Relaxed structures from a DFT study of these cases:
- a single Mo adatom on β-Si3N4(10-10) with 4.5 NH2 and 4.5 NH per nm²
- a 2-atom Mo cluster on β-Si3N4(10-10) with 4.5 NH2 and 4.5 NH per nm²
- a 3-atom Mo cluster on β-Si3N4(10-10) with 4.5 NH2 and 4.5 NH per nm²
- a 4-atom Mo cluster on β-Si3N4(10-10) with 4.5 NH2 and 4.5 NH per nm²
- a 5-atom Mo cluster on β-Si3N4(10-10) with 4.5 NH2 and 4.5 NH per nm²
- a 6-atom Mo cluster on β-Si3N4(10-10) with 4.5 NH2 and 4.5 NH per nm²

They can include metastable forms and reference structures, such as a clean host or a free molecule. Learned potentials proposed many of the starting structures, and made any amorphous part.

A slab (H30Mo4N54Si36), relaxed in rev-vdW-DF2 with the first 48 atoms held:
124
Lattice="11.5584 0 0 -1.5723 11.451 0 0 0 27.6" pbc="T T F"
H 10.956 0.417 2
H 8.768 2.326 2
H 6.58 4.234 2
H 4.391 6.142 2
H 2.203 8.051 2
H 0.014 9.96 2
H 4.838 0.961 3.159
H 2.649 2.87 3.159
H 0.461 4.778 3.159
H 9.831 6.686 3.159
H 7.642 8.595 3.159
H 5.454 10.504 3.159
Si 10.872 0.317 3.477
Si 8.683 2.225 3.477
Si 6.495 4.134 3.477
Si 4.306 6.042 3.477
Si 2.118 7.951 3.477
Si -0.071 9.859 3.477
N 5.232 0.477 3.956
N 9.247 0.663 3.975
N 3.044 2.386 3.956
N 7.058 2.571 3.975
N 0.855 4.294 3.956
N 4.87 4.48 3.975
N 10.225 6.203 3.956
N 2.681 6.388 3.975
N 8.037 8.111 3.956
N 0.493 8.297 3.975
N 5.848 10.02 3.956
N 9.863 10.205 3.975
N 0.355 1.511 4.179
N 9.725 3.42 4.179
N 7.536 5.328 4.179
N 5.348 7.237 4.179
N 3.159 9.145 4.179
N 0.971 11.054 4.179
Si 1.998 1.186 4.629
Si -0.19 3.095 4.629
Si 9.18 5.004 4.629
Si 6.991 6.912 4.629
Si 4.803 8.82 4.629
Si 2.614 10.729 4.629
Si 6.138 1.516 4.997
Si 3.95 3.425 4.997
Si 1.761 5.333 4.997
Si -0.427 7.242 4.997
Si 8.943 9.15 4.997
Si 6.754 11.059 4.997
N 2.87 4.406 5.95
N 0.692 6.329 5.93
N 10.055 8.222 5.947
N 7.258 0.604 5.97
N 5.071 2.511 5.967
N 7.865 10.133 5.959
N 2.114 1.267 6.369
N -0.069 3.18 6.368
N 9.314 5.13 6.377
N 7.094 7.008 6.37
N 4.897 8.902 6.371
N 2.712 10.803 6.374
Si 3.236 0.36 7.343
Si 1.054 2.259 7.332
Si 10.412 4.168 7.313
Si 8.218 6.093 7.331
Si 6.029 8 7.339
Si 3.847 9.904 7.344
Si 0.87 6.497 7.641
Si 7.399 0.751 7.714
Si 5.216 2.655 7.709
Si 3.029 4.56 7.674
Si 10.216 8.391 7.667
Si 8.008 10.277 7.693
N 2.491 6.155 8.094
N 0.318 8.081 8.073
N 9.658 9.948 8.14
N 9.042 0.398 8.194
N 6.853 2.333 8.227
N 4.649 4.239 8.173
N 4.145 1.45 8.32
N 1.948 3.37 8.324
N -0.129 5.209 8.309
N 6.998 9.033 8.317
N 4.778 10.978 8.315
N 0.164 1.257 8.434
N 9.515 3.154 8.387
N 7.311 5.085 8.405
N 9.211 7.123 8.353
N 5.145 7.005 8.46
N 2.967 8.902 8.483
N 0.768 10.814 8.47
H 0.536 4.562 8.787
Si 10.076 1.599 8.918
Si 7.913 3.55 8.945
Si 5.69 5.417 8.926
Si 3.501 7.299 8.918
Si 1.316 9.233 8.915
Si -0.893 11.128 8.922
H 8.654 7.487 9.148
H 4.279 1.165 9.289
H 2.187 3.014 9.251
H 6.87 8.972 9.33
H 4.801 10.781 9.316
Mo 10.435 6.058 10.098
N 9.834 1.573 10.628
N 5.62 5.143 10.628
N 3.237 6.961 10.578
N -1.206 10.918 10.593
N 7.828 3.516 10.715
N 1.115 9.082 10.69
H 2.368 6.49 10.879
H 8.182 2.603 11.047
H 6.85 3.686 11.006
H 4.683 5.224 11.024
H 10.094 9.993 10.981
H 10.102 0.689 11.064
H 10.32 2.352 11.102
H 1.997 8.725 11.084
H 0.907 9.998 11.1
H 6.284 5.709 11.184
H 0.727 0.095 11.309
H 3.814 7.297 11.346
Mo 9.216 5.099 11.684
Mo -0.35 7.463 11.652
Mo 9.09 7.257 12.38

A slab (H30Mo5N54Si36), relaxed in r2SCAN+rVV10 with the first 48 atoms held:
125
Lattice="11.5584 0 0 -1.5723 11.451 0 0 0 27.6" pbc="T T F"
H 10.956 0.417 2
H 8.768 2.326 2
H 6.58 4.234 2
H 4.391 6.142 2
H 2.203 8.051 2
H 0.014 9.96 2
H 4.838 0.961 3.159
H 2.649 2.87 3.159
H 0.461 4.778 3.159
H 9.831 6.686 3.159
H 7.642 8.595 3.159
H 5.454 10.504 3.159
Si 10.872 0.317 3.477
Si 8.683 2.225 3.477
Si 6.495 4.134 3.477
Si 4.306 6.042 3.477
Si 2.118 7.951 3.477
Si -0.071 9.859 3.477
N 5.232 0.477 3.956
N 9.247 0.663 3.975
N 3.044 2.386 3.956
N 7.058 2.571 3.975
N 0.855 4.294 3.956
N 4.87 4.48 3.975
N 10.225 6.203 3.956
N 2.681 6.388 3.975
N 8.037 8.111 3.956
N 0.493 8.297 3.975
N 5.848 10.02 3.956
N 9.863 10.205 3.975
N 0.355 1.511 4.179
N 9.725 3.42 4.179
N 7.536 5.328 4.179
N 5.348 7.237 4.179
N 3.159 9.145 4.179
N 0.971 11.054 4.179
Si 1.998 1.186 4.629
Si -0.19 3.095 4.629
Si 9.18 5.004 4.629
Si 6.991 6.912 4.629
Si 4.803 8.82 4.629
Si 2.614 10.729 4.629
Si 6.138 1.516 4.997
Si 3.95 3.425 4.997
Si 1.761 5.333 4.997
Si -0.427 7.242 4.997
Si 8.943 9.15 4.997
Si 6.754 11.059 4.997
N 7.248 0.588 5.946
N 10.055 8.225 5.931
N 7.867 10.142 5.928
N 5.063 2.501 5.953
N 2.878 4.419 5.956
N 0.694 6.323 5.951
N 2.091 1.267 6.359
N -0.081 3.181 6.354
N 9.302 5.106 6.358
N 7.11 7.004 6.357
N 4.914 8.944 6.364
N 2.71 10.823 6.366
Si 3.209 0.355 7.32
Si 1.029 2.257 7.314
Si 10.412 4.169 7.301
Si 8.222 6.086 7.31
Si 6.019 7.985 7.284
Si 3.84 9.915 7.326
Si 8.018 10.277 7.648
Si 7.39 0.731 7.668
Si 5.189 2.627 7.683
Si 3.002 4.545 7.687
Si 0.831 6.458 7.677
Si 10.192 8.371 7.652
N 9.667 9.962 8.037
N 9.033 0.403 8.104
N 0.265 8.034 8.118
N 6.828 2.287 8.157
N 4.632 4.197 8.175
N 2.452 6.123 8.209
N 4.161 1.399 8.292
N 1.944 3.337 8.284
N 7.311 5.033 8.337
N -0.248 5.261 8.295
N 5.089 6.934 8.291
N 9.195 7.118 8.342
N 7.003 9.01 8.257
N 4.815 10.935 8.339
N 0.127 1.249 8.397
N 9.507 3.16 8.368
N 2.913 8.898 8.381
N 0.74 10.804 8.427
H 9.88 6.45 8.734
Si 5.696 5.411 8.823
Si 10.044 1.593 8.869
Si 7.871 3.481 8.854
Si 3.516 7.351 8.86
Si 1.277 9.217 8.86
Si -0.914 11.122 8.857
H 7.483 8.454 9.013
H -0.062 4.938 9.236
H 4.33 11.22 9.191
H 3.993 1.375 9.288
H 1.948 3.152 9.277
Mo 6.218 9.805 10.279
N 1.095 8.96 10.55
N 9.911 1.477 10.566
N 7.62 3.383 10.553
N 5.664 5.323 10.575
N 3.445 7.387 10.627
N -1.215 10.957 10.59
H 6.228 4.487 10.825
H 2.533 7.831 10.838
Mo 8.968 7.524 10.861
H 0.233 8.527 10.894
H 0.062 0.407 10.975
H 9.289 0.747 10.95
H 7.552 2.46 10.964
H 4.759 5.194 11.016
H 9.876 2.322 11.117
H 3.406 6.48 11.085
H -0.427 10.586 11.11
H 8.16 4.008 11.151
H 1.512 9.584 11.23
Mo 8.527 9.596 11.267
Mo 6.748 7.131 11.373
Mo 5.066 8.594 11.712

A slab (H30Mo5N54Si36), relaxed in r2SCAN+rVV10 with the first 48 atoms held:
125
Lattice="11.5584 0 0 -1.5723 11.451 0 0 0 27.6" pbc="T T F"
H 10.956 0.417 2
H 8.768 2.326 2
H 6.58 4.234 2
H 4.391 6.142 2
H 2.203 8.051 2
H 0.014 9.96 2
H 4.838 0.961 3.159
H 2.649 2.87 3.159
H 0.461 4.778 3.159
H 9.831 6.686 3.159
H 7.642 8.595 3.159
H 5.454 10.504 3.159
Si 10.872 0.317 3.477
Si 8.683 2.225 3.477
Si 6.495 4.134 3.477
Si 4.306 6.042 3.477
Si 2.118 7.951 3.477
Si -0.071 9.859 3.477
N 5.232 0.477 3.956
N 9.247 0.663 3.975
N 3.044 2.386 3.956
N 7.058 2.571 3.975
N 0.855 4.294 3.956
N 4.87 4.48 3.975
N 10.225 6.203 3.956
N 2.681 6.388 3.975
N 8.037 8.111 3.956
N 0.493 8.297 3.975
N 5.848 10.02 3.956
N 9.863 10.205 3.975
N 0.355 1.511 4.179
N 9.725 3.42 4.179
N 7.536 5.328 4.179
N 5.348 7.237 4.179
N 3.159 9.145 4.179
N 0.971 11.054 4.179
Si 1.998 1.186 4.629
Si -0.19 3.095 4.629
Si 9.18 5.004 4.629
Si 6.991 6.912 4.629
Si 4.803 8.82 4.629
Si 2.614 10.729 4.629
Si 6.138 1.516 4.997
Si 3.95 3.425 4.997
Si 1.761 5.333 4.997
Si -0.427 7.242 4.997
Si 8.943 9.15 4.997
Si 6.754 11.059 4.997
N 7.244 0.584 5.941
N 0.691 6.319 5.941
N 10.065 8.236 5.936
N 7.875 10.149 5.94
N 5.063 2.51 5.954
N 2.889 4.416 5.958
N -0.081 3.204 6.35
N 9.291 5.097 6.343
N 2.103 1.271 6.365
N 7.09 7.012 6.358
N 4.904 8.922 6.368
N 2.709 10.811 6.372
Si 3.236 0.371 7.33
Si 1.043 2.291 7.301
Si 10.416 4.196 7.306
Si 8.233 6.085 7.284
Si 6.032 8.018 7.312
Si 3.839 9.905 7.333
Si 7.383 0.721 7.662
Si 5.203 2.654 7.684
Si 3.023 4.551 7.69
Si 0.818 6.453 7.663
Si 10.211 8.377 7.656
Si 8.02 10.301 7.664
N 9.025 0.41 8.132
N 6.842 2.297 8.109
N 0.291 8.046 8.106
N 9.679 9.979 8.092
N 4.664 4.236 8.221
N 2.453 6.127 8.151
N 9.131 7.189 8.24
N 4.173 1.431 8.286
N 1.975 3.339 8.281
N 7.33 5.054 8.339
N -0.229 5.261 8.275
N 7.063 9.008 8.342
N 4.824 10.925 8.288
N 0.116 1.276 8.352
N 9.504 3.183 8.376
N 5.12 6.99 8.37
N 2.945 8.895 8.444
H 7.814 8.298 8.537
N 0.774 10.812 8.463
Si 10.042 1.617 8.843
Si 7.859 3.488 8.833
Si -0.881 11.174 8.83
Si 5.741 5.457 8.872
Si 3.492 7.303 8.858
Si 1.289 9.212 8.873
H 4.094 1.333 9.287
H 1.77 3.325 9.27
H -0.399 5.259 9.281
H 9.082 7.036 9.272
H 4.88 10.723 9.28
N 7.503 3.291 10.51
N 9.916 1.498 10.553
N 5.83 5.509 10.646
N 3.293 7.083 10.559
N 1.023 8.936 10.618
N -1.063 11.205 10.59
Mo 7.154 8.925 10.72
H 7.447 2.332 10.828
H 1.673 8.168 10.845
H 0.068 0.644 10.855
H 9.376 0.741 10.968
H 6.074 4.571 10.977
H 4.938 5.801 11.039
H 2.788 6.303 10.951
H 9.865 2.346 11.101
H -0.196 11.085 11.098
H 8.061 3.842 11.165
H 3.846 7.597 11.236
H 1.377 9.711 11.18
Mo 9.601 6.121 11.364
Mo 7.462 6.878 11.526
Mo 9.099 9.671 11.508
Mo -0.964 8.021 11.726

A slab (H30Mo5N54Si36, net moment 2 μB), relaxed in r2SCAN+rVV10 with the first 48 atoms held:
125
Lattice="11.5584 0 0 -1.5723 11.451 0 0 0 27.6" pbc="T T F"
H 10.956 0.417 2
H 8.768 2.326 2
H 6.58 4.234 2
H 4.391 6.142 2
H 2.203 8.051 2
H 0.014 9.96 2
H 4.838 0.961 3.159
H 2.649 2.87 3.159
H 0.461 4.778 3.159
H 9.831 6.686 3.159
H 7.642 8.595 3.159
H 5.454 10.504 3.159
Si 10.872 0.317 3.477
Si 8.683 2.225 3.477
Si 6.495 4.134 3.477
Si 4.306 6.042 3.477
Si 2.118 7.951 3.477
Si -0.071 9.859 3.477
N 5.232 0.477 3.956
N 9.247 0.663 3.975
N 3.044 2.386 3.956
N 7.058 2.571 3.975
N 0.855 4.294 3.956
N 4.87 4.48 3.975
N 10.225 6.203 3.956
N 2.681 6.388 3.975
N 8.037 8.111 3.956
N 0.493 8.297 3.975
N 5.848 10.02 3.956
N 9.863 10.205 3.975
N 0.355 1.511 4.179
N 9.725 3.42 4.179
N 7.536 5.328 4.179
N 5.348 7.237 4.179
N 3.159 9.145 4.179
N 0.971 11.054 4.179
Si 1.998 1.186 4.629
Si -0.19 3.095 4.629
Si 9.18 5.004 4.629
Si 6.991 6.912 4.629
Si 4.803 8.82 4.629
Si 2.614 10.729 4.629
Si 6.138 1.516 4.997
Si 3.95 3.425 4.997
Si 1.761 5.333 4.997
Si -0.427 7.242 4.997
Si 8.943 9.15 4.997
Si 6.754 11.059 4.997
N 7.257 0.594 5.937
N 5.061 2.497 5.946
N 10.053 8.225 5.944
N 7.867 10.139 5.938
N 2.878 4.413 5.951
N 0.688 6.323 5.951
N 2.105 1.282 6.353
N -0.086 3.187 6.356
N 9.287 5.101 6.353
N 7.105 7.013 6.36
N 4.936 8.947 6.369
N 2.726 10.833 6.361
Si 3.223 0.365 7.312
Si 1.046 2.274 7.307
Si 10.411 4.187 7.306
Si 8.223 6.085 7.313
Si 6.032 7.993 7.31
Si 3.842 9.907 7.311
Si 7.402 0.758 7.651
Si 5.194 2.64 7.669
Si 3.012 4.554 7.68
Si 0.819 6.464 7.68
Si 10.185 8.366 7.667
Si 8.018 10.297 7.653
N 9.05 0.435 8.086
N 6.838 2.31 8.115
N 9.636 9.949 8.11
N 4.652 4.208 8.154
N 2.459 6.132 8.155
N 0.255 8.042 8.154
N 4.182 1.401 8.29
N 1.973 3.334 8.281
N -0.236 5.26 8.281
N 9.107 7.186 8.29
N 6.941 9.09 8.333
N 4.797 10.969 8.332
N 0.156 1.243 8.383
N 9.502 3.17 8.377
N 7.33 5.066 8.387
N 5.13 6.957 8.355
N 2.929 8.879 8.354
N 0.755 10.8 8.389
Si 10.088 1.612 8.828
Si 7.859 3.492 8.861
Si 5.689 5.401 8.873
Si 3.514 7.327 8.857
Si 1.309 9.22 8.868
Si -0.88 11.108 8.857
H 7.466 8.545 9.024
H 4.177 11.405 9.022
H 3.962 1.428 9.277
H 1.874 3.244 9.281
H -0.268 5.11 9.279
H 9.186 6.957 9.273
Mo 5.889 10.052 10.185
N 7.625 3.292 10.535
N -1.056 10.834 10.529
N 10.038 1.557 10.596
N 5.446 5.327 10.568
N 3.416 7.201 10.604
N 1.275 8.963 10.565
H 3.757 6.283 10.903
H 2.458 7.388 10.909
H 9.663 10.398 10.915
H 10.957 1.356 10.98
H 7.368 2.392 10.951
H 9.675 2.425 10.979
H 5.683 4.438 10.989
H 0.359 9.062 10.985
H 5.88 6.083 11.105
H 1.947 9.524 11.092
H 7.9 3.973 11.227
H -0.437 11.19 11.241
Mo 4.719 8.762 11.634
Mo 7.118 11.388 11.557
Mo 6.711 9.287 12.859
Mo 5.176 10.906 12.865

A slab (H30Mo5N54Si36, net moment 2 μB), relaxed in r2SCAN+rVV10 with the first 48 atoms held:
125
Lattice="11.5584 0 0 -1.5723 11.451 0 0 0 27.6" pbc="T T F"
H 10.956 0.417 2
H 8.768 2.326 2
H 6.58 4.234 2
H 4.391 6.142 2
H 2.203 8.051 2
H 0.014 9.96 2
H 4.838 0.961 3.159
H 2.649 2.87 3.159
H 0.461 4.778 3.159
H 9.831 6.686 3.159
H 7.642 8.595 3.159
H 5.454 10.504 3.159
Si 10.872 0.317 3.477
Si 8.683 2.225 3.477
Si 6.495 4.134 3.477
Si 4.306 6.042 3.477
Si 2.118 7.951 3.477
Si -0.071 9.859 3.477
N 5.232 0.477 3.956
N 9.247 0.663 3.975
N 3.044 2.386 3.956
N 7.058 2.571 3.975
N 0.855 4.294 3.956
N 4.87 4.48 3.975
N 10.225 6.203 3.956
N 2.681 6.388 3.975
N 8.037 8.111 3.956
N 0.493 8.297 3.975
N 5.848 10.02 3.956
N 9.863 10.205 3.975
N 0.355 1.511 4.179
N 9.725 3.42 4.179
N 7.536 5.328 4.179
N 5.348 7.237 4.179
N 3.159 9.145 4.179
N 0.971 11.054 4.179
Si 1.998 1.186 4.629
Si -0.19 3.095 4.629
Si 9.18 5.004 4.629
Si 6.991 6.912 4.629
Si 4.803 8.82 4.629
Si 2.614 10.729 4.629
Si 6.138 1.516 4.997
Si 3.95 3.425 4.997
Si 1.761 5.333 4.997
Si -0.427 7.242 4.997
Si 8.943 9.15 4.997
Si 6.754 11.059 4.997
N 7.248 0.591 5.944
N 5.063 2.506 5.937
N 2.879 4.41 5.937
N 0.684 6.315 5.945
N 10.06 8.23 5.951
N 7.87 10.14 5.95
N 2.132 1.313 6.369
N -0.078 3.198 6.36
N 9.287 5.098 6.353
N 7.095 7.002 6.356
N 4.912 8.917 6.353
N 2.73 10.832 6.361
Si 3.228 0.36 7.311
Si 1.036 2.271 7.311
Si 10.404 4.18 7.312
Si 8.226 6.089 7.306
Si 6.034 8.003 7.306
Si 3.847 9.901 7.312
Si 7.381 0.732 7.667
Si 5.214 2.663 7.651
Si 3.024 4.572 7.652
Si 0.816 6.456 7.669
Si 10.192 8.369 7.681
Si 8 10.281 7.679
N 6.831 2.315 8.111
N 4.672 4.25 8.085
N 2.46 6.125 8.114
N 9.008 0.407 8.153
N 0.273 8.023 8.158
N 9.639 9.947 8.155
N 4.142 1.455 8.335
N 1.99 3.33 8.334
N -0.195 5.215 8.29
N 9.152 7.15 8.281
N 6.944 9.077 8.281
N 4.729 11.003 8.292
N 0.123 1.242 8.353
N 9.509 3.164 8.387
N 7.336 5.057 8.379
N 5.126 6.986 8.379
N 2.953 8.88 8.384
N 0.753 10.773 8.352
Si 5.71 5.426 8.828
Si 10.062 1.585 8.869
Si 7.875 3.473 8.858
Si 3.481 7.306 8.858
Si 1.313 9.217 8.869
Si -0.864 11.143 8.855
H 4.686 0.893 8.998
H 1.365 3.775 9.013
H -0.416 5.244 9.278
H 9.071 7.043 9.282
H 6.947 8.9 9.276
H 4.841 10.748 9.265
Mo 3.085 2.413 10.187
N 7.709 3.204 10.531
N 3.242 7.099 10.531
N 10.03 1.327 10.564
N 5.664 5.366 10.595
N 1.077 9.151 10.567
N -0.966 11.017 10.602
H 6.858 2.804 10.935
H 2.954 6.202 10.93
H -0.629 10.098 10.903
H 9.636 11.21 10.907
H 9.119 1.433 10.99
H 6.577 5.137 10.978
H 5.326 6.242 10.983
H 1.318 8.264 10.991
H 10.718 1.866 11.097
H 1.525 9.907 11.091
H 8.344 3.559 11.23
H 3.53 7.763 11.233
Mo 1.938 1.1 11.635
Mo 4.271 3.784 11.559
Mo 3.963 1.75 12.881
Mo 2.281 3.192 12.873

A slab (H30Mo5N54Si36), relaxed in PBEsol with the first 48 atoms held:
125
Lattice="11.5584 0 0 -1.5723 11.451 0 0 0 27.6" pbc="T T F"
H 10.956 0.417 2
H 8.768 2.326 2
H 6.58 4.234 2
H 4.391 6.142 2
H 2.203 8.051 2
H 0.014 9.96 2
H 4.838 0.961 3.159
H 2.649 2.87 3.159
H 0.461 4.778 3.159
H 9.831 6.686 3.159
H 7.642 8.595 3.159
H 5.454 10.504 3.159
Si 10.872 0.317 3.477
Si 8.683 2.225 3.477
Si 6.495 4.134 3.477
Si 4.306 6.042 3.477
Si 2.118 7.951 3.477
Si -0.071 9.859 3.477
N 5.232 0.477 3.956
N 9.247 0.663 3.975
N 3.044 2.386 3.956
N 7.058 2.571 3.975
N 0.855 4.294 3.956
N 4.87 4.48 3.975
N 10.225 6.203 3.956
N 2.681 6.388 3.975
N 8.037 8.111 3.956
N 0.493 8.297 3.975
N 5.848 10.02 3.956
N 9.863 10.205 3.975
N 0.355 1.511 4.179
N 9.725 3.42 4.179
N 7.536 5.328 4.179
N 5.348 7.237 4.179
N 3.159 9.145 4.179
N 0.971 11.054 4.179
Si 1.998 1.186 4.629
Si -0.19 3.095 4.629
Si 9.18 5.004 4.629
Si 6.991 6.912 4.629
Si 4.803 8.82 4.629
Si 2.614 10.729 4.629
Si 6.138 1.516 4.997
Si 3.95 3.425 4.997
Si 1.761 5.333 4.997
Si -0.427 7.242 4.997
Si 8.943 9.15 4.997
Si 6.754 11.059 4.997
N 10.053 8.218 5.937
N 7.867 10.143 5.936
N 7.246 0.591 5.956
N 5.066 2.507 5.962
N 2.883 4.427 5.966
N 0.702 6.327 5.957
N 2.1 1.27 6.366
N -0.068 3.189 6.36
N 9.32 5.123 6.366
N 7.118 7.006 6.358
N 4.906 8.942 6.362
N 2.712 10.823 6.372
Si 3.222 0.364 7.334
Si 1.044 2.269 7.327
Si 10.431 4.183 7.31
Si 8.243 6.111 7.322
Si 6.026 7.997 7.281
Si 3.852 9.927 7.338
Si 7.397 0.735 7.683
Si 5.198 2.636 7.696
Si 3.014 4.562 7.703
Si 0.853 6.477 7.683
Si 10.209 8.389 7.661
Si 8.029 10.278 7.671
N 9.701 9.993 8.001
N 9.046 0.417 8.115
N 0.289 8.056 8.114
N 6.837 2.297 8.184
N 4.644 4.209 8.199
N 2.467 6.141 8.241
N 4.165 1.414 8.312
N 1.943 3.361 8.309
N 7.327 5.041 8.335
N -0.243 5.288 8.32
N 5.09 6.944 8.291
N 7.025 8.992 8.258
N 0.146 1.27 8.432
N 9.53 3.175 8.395
N 9.24 7.12 8.385
N 2.926 8.923 8.416
N 4.838 10.931 8.352
N 0.76 10.829 8.473
H 9.986 6.416 8.659
Si 5.716 5.433 8.827
Si 10.057 1.599 8.895
Si 7.888 3.495 8.864
Si 3.534 7.379 8.899
Si 1.287 9.233 8.887
Si -0.907 11.13 8.877
H 7.448 8.423 9.112
H 0.023 4.897 9.226
H 4.158 1.239 9.316
H 2.065 3.059 9.275
H 4.486 11.093 9.325
Mo 6.226 9.744 10.196
N 9.916 1.473 10.605
N 7.638 3.429 10.583
N 5.711 5.353 10.593
N 1.079 8.939 10.582
N -1.26 10.954 10.609
N 3.463 7.451 10.679
Mo 8.978 7.564 10.727
H 6.329 4.511 10.816
H 2.521 7.894 10.862
H 0.155 8.551 10.864
H -0.043 0.419 10.957
H 9.277 0.724 10.962
H 7.566 2.495 10.996
H 8.248 4.037 11.147
H 4.806 5.209 11.058
H 9.86 2.329 11.156
H 3.431 6.542 11.156
Mo 6.722 7.193 11.183
Mo 8.529 9.593 11.16
H -0.465 10.615 11.162
H 1.439 9.609 11.266
Mo 5.104 8.637 11.727

A slab (H30Mo5N54Si36), relaxed in rev-vdW-DF2 with the first 48 atoms held:
125
Lattice="11.5584 0 0 -1.5723 11.451 0 0 0 27.6" pbc="T T F"
H 10.956 0.417 2
H 8.768 2.326 2
H 6.58 4.234 2
H 4.391 6.142 2
H 2.203 8.051 2
H 0.014 9.96 2
H 4.838 0.961 3.159
H 2.649 2.87 3.159
H 0.461 4.778 3.159
H 9.831 6.686 3.159
H 7.642 8.595 3.159
H 5.454 10.504 3.159
Si 10.872 0.317 3.477
Si 8.683 2.225 3.477
Si 6.495 4.134 3.477
Si 4.306 6.042 3.477
Si 2.118 7.951 3.477
Si -0.071 9.859 3.477
N 5.232 0.477 3.956
N 9.247 0.663 3.975
N 3.044 2.386 3.956
N 7.058 2.571 3.975
N 0.855 4.294 3.956
N 4.87 4.48 3.975
N 10.225 6.203 3.956
N 2.681 6.388 3.975
N 8.037 8.111 3.956
N 0.493 8.297 3.975
N 5.848 10.02 3.956
N 9.863 10.205 3.975
N 0.355 1.511 4.179
N 9.725 3.42 4.179
N 7.536 5.328 4.179
N 5.348 7.237 4.179
N 3.159 9.145 4.179
N 0.971 11.054 4.179
Si 1.998 1.186 4.629
Si -0.19 3.095 4.629
Si 9.18 5.004 4.629
Si 6.991 6.912 4.629
Si 4.803 8.82 4.629
Si 2.614 10.729 4.629
Si 6.138 1.516 4.997
Si 3.95 3.425 4.997
Si 1.761 5.333 4.997
Si -0.427 7.242 4.997
Si 8.943 9.15 4.997
Si 6.754 11.059 4.997
N 10.054 8.223 5.941
N 7.867 10.143 5.941
N 7.247 0.589 5.96
N 5.064 2.504 5.965
N 2.88 4.423 5.969
N 0.697 6.325 5.962
N 2.096 1.265 6.369
N -0.074 3.183 6.364
N 9.312 5.114 6.369
N 7.114 7.004 6.364
N 4.91 8.94 6.369
N 2.708 10.816 6.375
Si 3.217 0.358 7.34
Si 1.039 2.262 7.334
Si 10.425 4.178 7.319
Si 8.237 6.101 7.33
Si 6.025 7.993 7.295
Si 3.847 9.921 7.346
Si 7.396 0.732 7.692
Si 5.197 2.633 7.703
Si 3.011 4.557 7.709
Si 0.845 6.471 7.694
Si 10.206 8.385 7.668
Si 8.028 10.283 7.673
N 9.689 9.983 8.046
N 9.044 0.412 8.139
N 0.282 8.052 8.134
N 6.837 2.296 8.188
N 4.644 4.209 8.203
N 2.465 6.138 8.24
N 4.164 1.408 8.318
N 1.946 3.35 8.317
N -0.24 5.275 8.328
N 5.097 6.949 8.325
N 7.022 8.999 8.281
N 0.143 1.265 8.445
N 9.524 3.173 8.406
N 7.327 5.045 8.366
N 9.214 7.129 8.384
N 2.928 8.916 8.433
N 4.832 10.929 8.358
N 0.756 10.822 8.481
Si 5.71 5.426 8.85
H 9.911 6.445 8.759
Si 10.056 1.602 8.915
Si 7.884 3.49 8.887
Si 3.527 7.367 8.915
Si 1.287 9.23 8.906
Si -0.904 11.131 8.905
H 7.49 8.427 9.059
H 0.004 4.902 9.247
H 4.139 1.253 9.327
H 2.05 3.071 9.292
H 4.468 11.101 9.32
Mo 6.221 9.717 10.298
N 9.915 1.487 10.624
N 7.628 3.399 10.603
N 5.68 5.34 10.622
N 1.083 8.951 10.603
N -1.23 10.957 10.648
N 3.446 7.404 10.698
H 6.279 4.502 10.858
Mo 8.978 7.57 10.893
H 2.514 7.838 10.898
H 0.188 8.538 10.921
H 0.035 0.422 11.018
H 9.284 0.758 11.015
H 7.545 2.462 11.005
H 4.766 5.18 11.06
H 9.923 2.337 11.185
H 8.239 3.987 11.185
H 3.412 6.487 11.156
H -0.427 10.605 11.177
Mo 6.712 7.165 11.328
H 1.478 9.599 11.289
Mo 8.523 9.6 11.307
Mo 5.064 8.626 11.818
